Relaxed crystal structures

Ni2NbGa (Fm-3m), relaxed in r2SCAN:
{"group": "Fm-3m", "cell": {"a": 5.934}, "sites": [["Ni", "8c", 0.25, 0.25, 0.25], ["Nb", "4a", 0, 0, 0], ["Ga", "4b", 0.5, 0.5, 0.5]]}

Ni2GaAl (Fm-3m), relaxed in r2SCAN:
{"group": "Fm-3m", "cell": {"a": 5.737}, "sites": [["Ni", "8c", 0.25, 0.25, 0.25], ["Al", "4a", 0, 0, 0], ["Ga", "4b", 0.5, 0.5, 0.5]]}

NbTc2Ga (Fm-3m), relaxed in r2SCAN:
{"group": "Fm-3m", "cell": {"a": 6.223}, "sites": [["Tc", "8c", 0.25, 0.25, 0.25], ["Nb", "4a", 0, 0, 0], ["Ga", "4b", 0.5, 0.5, 0.5]]}

NbTc2Ge (Fm-3m), relaxed in r2SCAN:
{"group": "Fm-3m", "cell": {"a": 6.208}, "sites": [["Tc", "8c", 0.25, 0.25, 0.25], ["Nb", "4a", 0, 0, 0], ["Ge", "4b", 0.5, 0.5, 0.5]]}

Co2GaAl (Fm-3m), relaxed in r2SCAN:
{"group": "Fm-3m", "cell": {"a": 5.69}, "sites": [["Co", "8c", 0.25, 0.25, 0.25], ["Al", "4a", 0, 0, 0], ["Ga", "4b", 0.5, 0.5, 0.5]]}
